Relaxed structures from a DFT study of the reaction Si-C + HBr → Si-Br + H-C of one molecule with one Si-C bond in amorphous SiBCN with 8% H (modelled as Si28B24N54C8H10)

They can include metastable forms, forms that only their symmetry keeps from distorting, and reference structures, such as a clean host or a free molecule. Many lattices were held, and may come from another functional. Learned potentials proposed many of the starting structures, and made any amorphous part.

A cell of the film with the gas or its products, at a minimum along the reaction's path (24 B, 1 Br, 8 C, 11 H, 54 N and 28 Si atoms), relaxed in r2SCAN+rVV10:
126
Lattice="11.104 -0.0794 -0.009 -0.0814 11.1302 0.3757 -0.0096 0.3697 10.8631" pbc="T T T"
Si 5.909 3.834 0.279
N 5.561 5.489 0.25
C 2.441 7.54 0.432
N 9.046 8.94 0.523
N 3.804 10.149 0.459
N 10.756 3.331 0.724
B 8.08 7.819 0.68
N 2.243 4.782 0.753
N 10.905 10.313 1.114
H 5.415 5.833 1.206
B 2.164 6.146 1.221
Si 5.697 8.334 1.215
C 2.098 1.722 1.341
B 9.431 10.145 1.253
Si 3.876 2.247 1.35
Si 1.287 3.412 1.401
B 4.781 10.807 1.371
Si 2.891 9.009 1.549
N 8.915 0.029 1.738
N 4.582 0.792 1.824
Si 10.646 6.449 1.763
N 7.111 7.488 1.758
N 6.1 3.358 1.886
B 9.923 3.627 1.896
C 5.971 10.005 1.862
N 9.516 4.999 2.14
N 1.22 6.35 2.343
B 0.432 9.946 2.32
C 4.271 8.2 2.443
N 1.878 10.019 2.572
N 3.866 3.355 2.725
B 5.028 4.195 2.68
Si 2.041 0.536 2.798
N 9.871 7.483 2.787
Si 7.323 10.722 2.829
B 6.938 2.802 2.931
N 9.876 2.617 3.073
N 5.203 5.458 3.133
B 4.996 9.428 3.054
Si 9.991 0.102 3.232
N 1.12 3.387 3.218
B 8.428 5.06 3.186
B 0.148 2.313 3.3
B 9.536 8.771 3.314
N 0.433 0.957 3.445
N 10.61 9.671 3.442
C 6.73 1.222 3.542
Si 7.278 7.453 3.549
Si 4.875 0.673 3.555
N 7.78 3.808 3.581
Si 4.41 6.81 3.67
B 1.453 6.556 3.751
C 8.096 9.07 3.825
Si 2.73 2.946 3.922
B 9.794 6.597 3.934
N 3.157 1.207 4.035
N 8.388 6.177 4.134
N 4.85 10.091 4.349
Si 9.084 3.113 4.544
N 2.794 6.553 4.469
N 5.818 7.539 4.51
N 8.889 0.101 4.587
C 0.112 6.366 4.595
B 7.788 1.106 4.697
H 5.934 4.105 4.953
Si 0.601 4.576 5.127
B 8.068 9.944 5.074
N 2.291 3.893 5.298
Si 5.599 8.936 5.48
N 8.101 2.167 5.637
N 10.216 3.802 5.644
N 5.919 3.6 5.847
Si 2.837 5.44 5.816
N 7.044 9.706 6.045
H 0.744 9.193 6.097
B 7.288 3.213 6.262
Si 0.108 6.933 6.405
N 4.306 5.385 6.638
N 1.181 5.54 6.729
B 5.043 4.09 6.842
H 8.88 6.701 6.822
N 4.752 8.291 6.815
N 0.684 8.53 6.872
H 7.025 10.175 6.948
N 9.746 6.243 7.111
Si 9.627 4.503 7.187
N 7.958 4.015 7.317
H 4.093 8.892 7.314
H 8.171 1.094 7.415
Si 4.852 6.739 7.587
H 4.571 1.019 7.824
B 1.02 4.847 8.062
N 5.318 3.535 8.177
N 10.856 4.127 8.424
N 6.288 6.209 8.43
Br 7.513 0.36 8.491
Si 6.754 4.492 8.505
Si 1.137 8.952 8.521
N 4.215 1.268 8.748
N 2.241 5.09 8.785
B 2.41 6.514 8.824
N 3.691 7.061 8.811
N 2.777 9.649 8.959
B 4.628 2.613 9.124
N 1.214 7.325 9.103
H 8.493 7.541 9.558
N 10.989 9.613 9.563
N 10.365 1.511 9.673
H 9.352 1.436 9.772
Si 3.136 11.113 9.835
N 1.748 0.661 9.889
Si 10.99 3.121 9.887
Si 3.686 8.375 9.922
N 1.58 3.064 10.05
Si 6.293 6.934 10.033
N 7.252 3.99 10.067
Si 2.783 4.29 10.172
H 8.061 4.491 10.449
N 7.932 7.335 10.384
N 5.374 8.405 10.369
Si 0.097 11.252 10.355
C 4.346 3.317 10.54
B 1.088 7.592 10.521
B 10.263 8.809 10.639
B 1.85 1.824 10.734
N 10.846 7.552 11.076

A cell of the film after the reaction (24 B, 1 Br, 8 C, 11 H, 54 N and 28 Si atoms), relaxed in r2SCAN+rVV10:
126
Lattice="11.104 -0.0794 -0.009 -0.0814 11.1302 0.3757 -0.0096 0.3697 10.8631" pbc="T T T"
Si 5.91 3.835 0.341
N 5.628 5.492 0.359
C 2.486 7.515 0.471
N 9.078 8.919 0.487
N 3.825 10.157 0.632
N 10.811 3.346 0.723
B 8.124 7.802 0.694
N 2.296 4.763 0.8
N 10.939 10.268 1.114
B 9.468 10.104 1.231
C 2.172 1.746 1.322
H 5.49 5.817 1.325
B 2.204 6.128 1.26
Si 5.725 8.336 1.266
Si 1.329 3.413 1.441
Si 3.994 2.218 1.525
Si 2.909 8.965 1.615
B 4.754 10.787 1.616
Si 10.686 6.466 1.764
N 7.16 7.51 1.793
N 5.986 3.239 1.941
B 9.94 3.695 1.863
C 5.968 9.98 2.001
N 9.524 5.071 2.065
N 8.86 11.085 2.098
N 4.496 0.702 2.173
B 0.442 9.877 2.324
N 1.255 6.35 2.376
C 4.288 8.131 2.481
N 1.872 9.985 2.587
Si 1.89 0.544 2.673
B 7.056 2.83 2.849
B 4.993 4.128 2.815
N 9.903 7.486 2.792
Si 7.361 10.732 2.85
N 3.855 3.266 2.943
N 9.846 2.752 3.049
B 8.451 5.137 3.129
N 0.299 0.991 3.234
B 0.073 2.351 3.231
N 1.094 3.388 3.227
N 5.218 5.406 3.188
B 5.009 9.317 3.156
C 7.13 1.279 3.406
B 9.575 8.752 3.362
N 7.771 3.913 3.489
N 10.661 9.628 3.472
Si 7.342 7.477 3.579
Si 9.896 11.142 3.598
Si 4.443 6.765 3.714
B 1.496 6.556 3.786
Si 4.308 0.412 3.93
H 6.127 1.347 3.856
C 8.151 9.08 3.889
Si 2.603 2.886 4.013
B 9.849 6.62 3.959
N 2.738 1.118 4.085
N 8.448 6.194 4.155
Si 9.083 3.259 4.513
N 2.837 6.516 4.514
N 5.874 7.532 4.524
N 4.745 9.927 4.462
C 0.159 6.414 4.635
B 8.039 1.17 4.677
H 6.126 4.349 5.069
B 8.127 9.947 5.146
N 8.938 11.195 5.056
Si 0.605 4.631 5.194
N 2.24 3.876 5.368
N 8.197 2.25 5.618
Si 5.651 8.879 5.569
N 10.212 3.892 5.66
Si 2.864 5.406 5.869
Br 4.926 1.071 6.013
N 6.125 3.824 5.951
H 0.823 9.235 6.136
N 7.092 9.698 6.104
B 7.431 3.258 6.334
Si 0.167 6.978 6.453
N 4.316 5.345 6.716
N 1.222 5.575 6.779
B 5.144 4.102 6.916
H 8.939 6.754 6.896
N 4.835 8.229 6.904
N 0.783 8.563 6.904
H 7.01 10.259 6.948
Si 9.689 4.542 7.245
N 9.807 6.291 7.171
H 4.193 8.851 7.401
N 8.08 3.981 7.457
Si 4.898 6.68 7.664
B 1.072 4.86 8.104
H 4.857 0.843 8.155
N 5.401 3.461 8.232
N 10.914 4.142 8.451
N 6.325 6.149 8.514
Si 6.825 4.437 8.587
Si 1.225 8.968 8.558
N 2.288 5.088 8.833
B 2.462 6.505 8.872
N 3.752 7.025 8.887
N 4.409 1.183 9.004
N 1.277 7.335 9.123
N 2.872 9.64 9.056
B 4.72 2.577 9.243
H 8.539 7.471 9.596
N -0.055 9.695 9.572
H 9.395 1.422 9.696
N 10.412 1.496 9.668
N 1.81 0.649 9.914
Si 11.041 3.115 9.893
N 1.631 3.046 10.014
Si 3.741 8.339 9.977
Si 3.221 11.085 9.98
Si 6.335 6.909 10.102
N 7.28 3.954 10.174
Si 2.825 4.266 10.216
N 7.978 7.286 10.427
N 5.425 8.401 10.423
Si 0.155 11.244 10.366
B 1.144 7.59 10.541
C 4.384 3.304 10.629
H 8.089 4.458 10.552
B 10.311 8.801 10.622
B 1.915 1.837 10.726
N 10.9 7.557 11.078

A cell of the film after the reaction (24 B, 1 Br, 8 C, 11 H, 54 N and 28 Si atoms), relaxed in r2SCAN+rVV10:
126
Lattice="11.104 -0.0794 -0.009 -0.0814 11.1302 0.3757 -0.0096 0.3697 10.8631" pbc="T T T"
Si 5.917 3.843 0.357
N 5.683 5.514 0.36
C 2.454 7.533 0.449
N 9.204 8.906 0.549
N 3.853 10.112 0.532
B 8.244 7.8 0.611
Si 6.226 8.875 0.708
N 10.747 3.312 0.766
N 2.228 4.792 0.799
N 10.916 10.398 1.145
H 5.579 5.913 1.296
B 2.172 6.159 1.273
B 9.46 10.157 1.269
C 2.118 1.765 1.41
Si 3.91 2.274 1.447
Si 1.278 3.428 1.462
B 4.745 10.762 1.537
N 7.199 7.675 1.616
Si 2.827 9.021 1.589
N 8.889 0.018 1.754
Si 10.675 6.457 1.806
H 4.601 7.7 1.768
N 4.551 0.777 1.926
B 9.915 3.625 1.934
N 6.041 3.342 1.97
C 5.891 9.922 2.105
N 9.52 5.007 2.18
B 0.435 10.012 2.342
N 1.238 6.366 2.406
C 4.024 8.167 2.591
N 1.867 10.08 2.589
Si 2.043 0.571 2.848
N 3.841 3.396 2.82
B 5.007 4.225 2.776
N 9.891 7.504 2.817
Si 7.316 10.732 2.913
B 6.908 2.795 3.005
N 9.858 2.623 3.113
Si 9.983 0.132 3.247
B 8.399 5.071 3.198
N 5.219 5.491 3.244
N 1.098 3.42 3.29
B 9.571 8.799 3.349
B 5.075 9.127 3.297
B 0.133 2.334 3.35
Si 7.307 7.565 3.419
N 0.427 0.984 3.475
N 10.626 9.709 3.462
C 6.711 1.214 3.619
N 7.764 3.818 3.612
Si 4.842 0.626 3.656
Si 4.308 6.789 3.742
B 1.43 6.552 3.825
C 8.137 9.105 3.868
Si 2.708 2.948 4.004
B 9.757 6.614 3.954
N 3.133 1.222 4.109
N 8.313 6.235 4.085
N 5.775 7.829 4.266
N 4.796 10.086 4.503
N 8.908 0.118 4.619
Si 9.069 3.125 4.585
C 0.074 6.371 4.645
N 2.755 6.508 4.585
B 7.795 1.113 4.755
H 5.948 4.026 5.026
B 8.115 9.956 5.132
Si 0.583 4.57 5.157
N 2.255 3.861 5.391
Si 5.644 9.01 5.565
N 8.118 2.175 5.669
N 10.197 3.821 5.684
N 5.929 3.539 5.929
Si 2.811 5.394 5.922
H 0.743 9.194 6.127
N 7.124 9.701 6.144
B 7.307 3.167 6.341
Si 0.099 6.934 6.458
N 4.315 5.337 6.691
N 1.166 5.543 6.79
N 4.841 8.204 6.837
B 5.053 4.043 6.911
H 8.871 6.699 6.864
N 0.704 8.532 6.904
H 7.141 10.164 7.053
Si 9.623 4.498 7.24
N 9.734 6.245 7.166
H 4.129 8.783 7.292
N 7.97 3.983 7.392
Si 4.882 6.676 7.652
H 4.601 1.024 7.908
B 1.006 4.843 8.117
N 5.331 3.508 8.25
N 10.847 4.129 8.479
N 6.308 6.15 8.493
Si 1.194 8.952 8.545
Si 6.773 4.439 8.581
N 4.212 1.278 8.816
N 2.241 5.067 8.827
B 2.425 6.489 8.849
N 3.71 7.03 8.85
N 2.826 9.647 9.005
N 1.24 7.315 9.106
B 4.632 2.611 9.205
H 8.562 7.49 9.465
H 9.36 1.381 9.607
N 10.376 1.492 9.629
N -0.03 9.69 9.611
Si 10.983 3.099 9.921
Si 3.175 11.106 9.909
N 1.792 0.65 9.986
Si 3.708 8.357 9.952
Br 7.009 10.922 10.031
N 1.573 3.049 10.098
N 7.253 3.942 10.149
Si 6.351 6.915 10.07
Si 2.77 4.279 10.228
N 8.009 7.349 10.31
N 5.397 8.378 10.319
Si 0.128 11.265 10.378
H 8.088 4.404 10.52
B 1.129 7.55 10.53
C 4.35 3.341 10.613
B 10.376 8.794 10.659
B 1.871 1.83 10.811
N 10.897 7.506 11.094

A cell of the film after the reaction (24 B, 1 Br, 8 C, 11 H, 54 N and 28 Si atoms), relaxed in r2SCAN+rVV10:
126
Lattice="10.8446 0.0363 -0.2325 0.0377 11.1321 0.0623 -0.2344 0.0622 10.9848" pbc="T T T"
N 6.065 0.509 0.047
N 4.643 3.997 0.096
H 0.291 0.123 0.218
H 8.567 0.876 0.182
N 8.037 6.839 0.169
B 2.206 7.33 0.22
N 3.747 1.02 0.288
Si 3.369 2.853 0.362
N 8.204 1.75 0.55
N 3.64 7.7 0.488
C 7.366 4.058 0.552
H 0.235 7.947 0.632
Br 10.803 3.607 0.73
C 1.202 0.205 0.838
N 1.2 8.227 0.811
B 5.842 4.533 0.876
B 6.269 8.985 1.306
Si 5.188 0.288 1.49
Si 7.297 6.662 1.689
Si 1.128 1.798 1.849
N 5.759 5.703 1.752
N 5.122 9.746 1.769
Si 1.276 9.633 1.89
N 2.674 2.593 1.976
B 8.113 4.25 2.01
Si 3.934 8.497 2.078
Si 7.712 1.636 2.199
N 7.003 8.244 2.297
N 8.573 0.254 2.624
N 6.042 1.169 2.64
N 8.254 5.594 2.573
H 2.74 5.124 2.775
N 2.718 9.455 2.76
N 8.329 3.12 2.918
H 8.047 10.595 2.986
N 0.027 9.744 3.058
Si 4.883 5.722 3.241
Si 10.128 0.15 3.264
N 0.281 1.538 3.312
N 3.528 4.709 3.274
N 4.374 7.37 3.351
Si 3.296 3.042 3.575
B 6.75 8.308 3.731
Si 7.676 5.743 4.171
B 2.86 9.991 4.178
Si 5.348 0.88 4.258
N 6.047 5.105 4.436
C 3.683 0.088 4.524
B 0.648 2.329 4.482
N 4.729 2.559 4.482
N 7.431 7.376 4.548
N 5.737 9.027 4.506
Si 8.771 3.297 4.63
B 4.656 8.091 4.612
N 2.054 2.605 4.728
Si 0.098 9.254 4.786
H 10.438 7.008 4.927
N 8.914 4.994 5.037
C 10.03 10.862 5.066
N 10.108 7.933 5.19
C 1.853 9.085 5.241
N 10.421 2.731 5.258
Si 5.789 3.649 5.333
N 6.757 11.108 5.281
N 7.308 2.806 5.37
H 7.009 7.402 5.476
B 6.109 9.847 5.627
Si 2.8 1.282 5.725
H 2.654 4.031 5.687
N 3.993 7.878 5.848
Si 8.429 10.836 5.863
B 2.542 7.854 5.994
H 7.355 2.158 6.142
N 2.915 4.855 6.237
B 9.125 7.965 6.223
N 1.416 0.35 6.309
Si 10.591 0.962 6.363
B 8.961 5.318 6.435
B 2.038 10.133 6.37
N 8.504 9.235 6.628
B 1.872 5.567 6.944
N 8.79 6.673 6.942
N 8.867 0.903 6.998
N 5.117 3.796 6.974
N 5.921 9.4 7.052
Si -0.135 3.52 7.234
B 3.914 4.607 7.243
N 2.165 6.989 7.179
N 9.133 4.115 7.27
Si 4.366 8.773 7.291
N 3.088 9.924 7.324
H 5.727 0.589 7.532
C 3.431 1.783 7.478
B 4.923 2.421 7.473
N 6.066 1.543 7.659
N 0.913 4.799 7.781
N 0.334 2.078 7.914
Si 7.444 9.302 7.929
Si 7.714 1.293 8.244
B 3.232 6.761 8.204
Si 3.275 0.096 8.281
B 8.216 6.644 8.26
B 8.378 4.035 8.492
Si 1.874 2.042 8.653
C 3.515 5.255 8.692
N 4.094 7.825 8.681
N 7.981 5.358 8.93
N 7.738 7.889 8.881
N 7.522 10.74 8.967
N 8.013 2.784 9.212
Si 1.859 4.861 9.333
N 4.617 10.871 9.324
N 2.001 0.461 9.396
B 4.452 5.031 9.931
N 2.057 3.205 9.972
Si 6.171 10.46 9.969
N 5.492 6.023 10.096
Si 4.729 7.618 10.267
B 7.352 7.932 10.265
B 4.574 0.627 10.358
Si 7.141 5.536 10.369
N 1.463 6.185 10.462
H 0.45 6.164 10.614
B 7.673 2.874 10.673
C 6.163 8.803 10.738
B 2.129 0.492 10.81

A cell of the film after the reaction (24 B, 1 Br, 8 C, 11 H, 54 N and 28 Si atoms), relaxed in r2SCAN+rVV10:
126
Lattice="10.8446 0.0363 -0.2325 0.0377 11.1321 0.0623 -0.2344 0.0622 10.9848" pbc="T T T"
B 2.614 0.291 -0.03
N 6.176 0.441 0.001
N 4.556 4.018 0.1
N 8.005 6.873 0.103
H 8.504 0.971 0.168
B 2.164 7.197 0.225
N 3.927 1.138 0.256
Si 3.307 2.829 0.438
N 8.142 1.844 0.518
C 7.344 4.114 0.503
N 3.601 7.612 0.482
H 0.177 7.74 0.678
B 5.806 4.567 0.824
N 1.14 8.032 0.838
B 6.201 9 1.238
C 1.919 11.01 1.232
Si 5.225 0.29 1.395
Si 7.284 6.701 1.631
N 5.758 5.726 1.712
N 5.036 9.751 1.71
Si 1.286 9.432 1.879
B 8.113 4.297 1.951
N 2.859 2.517 2.103
Si 3.931 8.418 2.063
Si 7.743 1.678 2.162
N 6.967 8.292 2.232
N 8.672 0.327 2.531
N 8.272 5.642 2.504
Si 2.154 0.967 2.577
N 6.079 1.147 2.577
H 8.194 10.592 2.735
N 8.4 3.167 2.852
N 2.628 9.058 2.91
H 2.729 5.28 2.99
N 0.024 9.672 3.036
Si 10.218 0.138 3.18
Si 4.953 5.724 3.226
N 0.573 1.373 3.338
N 3.552 4.795 3.342
N 4.483 7.347 3.345
Si 3.368 3.147 3.617
B 6.685 8.328 3.671
Si 7.728 5.774 4.114
C 3.425 0.172 4.171
Si 5.353 0.899 4.151
B 2.743 9.816 4.156
B 0.731 2.297 4.435
N 6.125 5.087 4.385
N 4.793 2.564 4.451
N 7.394 7.399 4.476
N 5.682 9.043 4.495
Si 8.831 3.326 4.569
B 4.631 8.078 4.612
N 2.103 2.687 4.748
Si 0.044 9.244 4.768
H 10.426 6.995 4.913
N 8.98 5.025 4.972
C 9.995 10.865 4.994
N 10.067 7.916 5.146
N 10.457 2.692 5.209
N 6.663 11.132 5.243
N 7.381 2.805 5.305
Si 5.869 3.653 5.3
C 1.781 9.095 5.316
H 6.976 7.405 5.407
Si 2.773 1.286 5.639
B 6.065 9.85 5.608
H 2.679 4.056 5.673
N 3.923 7.9 5.834
Si 8.385 10.845 5.787
B 2.476 7.846 6.018
H 7.474 2.176 6.091
B 9.074 7.961 6.16
N 1.4 0.403 6.288
Si 10.545 0.965 6.284
N 2.937 4.857 6.255
B 8.975 5.328 6.382
B 2 10.177 6.401
N 8.436 9.234 6.534
N 8.848 0.892 6.925
N 5.193 3.843 6.935
N 8.75 6.676 6.882
B 1.864 5.535 6.954
N 5.867 9.392 7.019
Si -0.131 3.493 7.203
N 9.134 4.125 7.211
B 3.955 4.61 7.233
N 2.109 6.966 7.182
C 3.609 1.778 7.262
Si 4.304 8.803 7.289
N 3.101 10.038 7.302
B 5.054 2.429 7.353
H 5.795 0.62 7.484
H 2.855 2.542 7.521
N 6.162 1.564 7.596
N 0.902 4.752 7.761
N 0.276 2.049 7.912
Si 7.405 9.295 7.858
Si 7.775 1.275 8.236
B 8.176 6.65 8.199
B 3.162 6.727 8.209
Si 3.236 0.26 8.264
B 8.361 4.053 8.431
C 3.462 5.19 8.703
N 4.021 7.805 8.654
N 7.687 7.89 8.811
N 7.961 5.373 8.874
N 7.49 10.704 8.88
N 8.001 2.824 9.165
N 4.644 11.018 9.236
Si 1.8 4.735 9.336
Si 0.94 1.719 9.429
N 2.064 0.443 9.508
B 4.395 5.013 9.934
Si 6.138 10.433 9.873
Br 10.104 0.512 10.061
N 5.451 6.005 10.058
N 1.761 3.139 10.175
Si 4.67 7.587 10.237
B 7.294 7.945 10.194
B 4.707 0.743 10.29
Si 7.111 5.562 10.309
N 1.422 6.068 10.45
B 7.646 2.941 10.621
H 0.406 6.07 10.588
C 6.083 8.79 10.666
